Relaxed structures: Hg0.1875Zn0.8125Se/ZnS0.25Se0.75 on GaAs(001)

Each layer is strained to the substrate's lattice, and an alloy is one quasirandom cell.

A superlattice of the two layers (Hg4S6Se42Zn44), relaxed in r2SCAN:
96
Lattice="7.9917 0 0 0 7.9917 0 0 0 34.0251" pbc="T T T"
Zn 0.022 3.945 0.723
Zn 3.983 4.001 0.722
Zn 3.995 7.987 0.723
Hg 7.99 0.035 0.767
Se 5.982 3.99 2.143
Se 2.018 3.99 2.171
Se 2.141 0.003 2.286
Se 5.85 0.002 2.282
Zn 2.073 2.027 3.64
Zn 5.918 2.033 3.629
Zn 2.062 5.965 3.631
Zn 5.929 5.956 3.62
Se 7.989 2.001 4.902
Se 7.989 5.989 4.906
Se 3.998 2.01 5.168
Se 3.998 5.982 5.153
Hg 7.989 0.001 6.625
Zn 3.993 4.001 6.585
Hg 7.99 3.993 6.633
Zn 3.995 7.988 6.596
Se 2.122 0 8.182
Se 5.866 0 8.181
Se 2.136 3.996 8.155
Se 5.851 3.996 8.154
Zn 2.064 2.014 9.576
Zn 5.921 2.013 9.572
Zn 2.064 5.978 9.575
Zn 5.922 5.979 9.571
Se 7.986 2.119 10.874
Se 7.986 5.874 10.871
Se 3.995 1.999 11.084
Se 3.995 5.994 11.082
Hg 7.986 -0.001 12.433
Zn 7.98 3.999 12.441
Zn 3.996 0 12.489
Zn 4.001 3.997 12.502
Se 1.979 4 13.886
Se 6.005 3.998 13.915
Se 2.099 7.988 14.004
Se 5.886 7.989 14.015
Zn 2.006 2.03 15.34
Zn 5.974 2.018 15.371
Zn 2.017 5.962 15.356
Zn 5.969 5.973 15.381
Se 0.008 1.991 16.747
Se 0.009 6.001 16.749
Se 3.976 2.011 16.788
Se 3.98 5.981 16.814
Zn 0.002 3.997 18.14
Zn 0.063 0 18.181
Zn 3.92 0.015 18.212
Zn 3.981 3.98 18.214
Se 6.002 0.007 19.539
S 1.977 0.011 19.555
Se 1.969 3.989 19.584
Se 6.011 3.984 19.571
Zn 1.93 1.932 20.932
Zn 6 6.004 20.944
Zn 1.983 6.067 20.898
Zn 6.067 1.982 20.977
S 0.013 1.985 22.303
Se 3.987 1.988 22.285
Se 0.008 6.003 22.338
Se 3.982 6.003 22.322
Zn 4.002 0.02 23.717
Zn 0.004 0.077 23.67
Zn 0.012 3.915 23.659
Zn 3.99 3.975 23.706
Se 1.989 0.035 25.094
Se 6.011 0.037 25.097
Se 1.988 3.959 25.103
Se 6.009 3.962 25.102
Zn 1.992 5.998 26.446
Zn 6.012 6.007 26.459
Zn 1.999 1.991 26.564
Zn 6.001 1.987 26.576
S 0.014 1.979 27.85
S 3.99 1.972 27.837
Se 3.993 6.018 27.849
Se 0.014 6.01 27.865
Zn 3.992 3.919 29.132
Zn 0.064 0.07 29.228
Zn 3.937 0.077 29.236
Zn 0.012 3.924 29.157
Se 2.013 3.967 30.546
Se 5.987 3.96 30.536
S 1.994 0.042 30.584
Se 6.005 0.037 30.584
Zn 2.015 6.047 31.857
Zn 5.977 5.976 31.912
Zn 1.959 1.963 31.964
Zn 6.055 2.019 32.019
S 0.024 2.109 33.288
Se 0.016 5.89 33.257
Se 3.982 6.002 33.327
Se 3.991 1.992 33.354
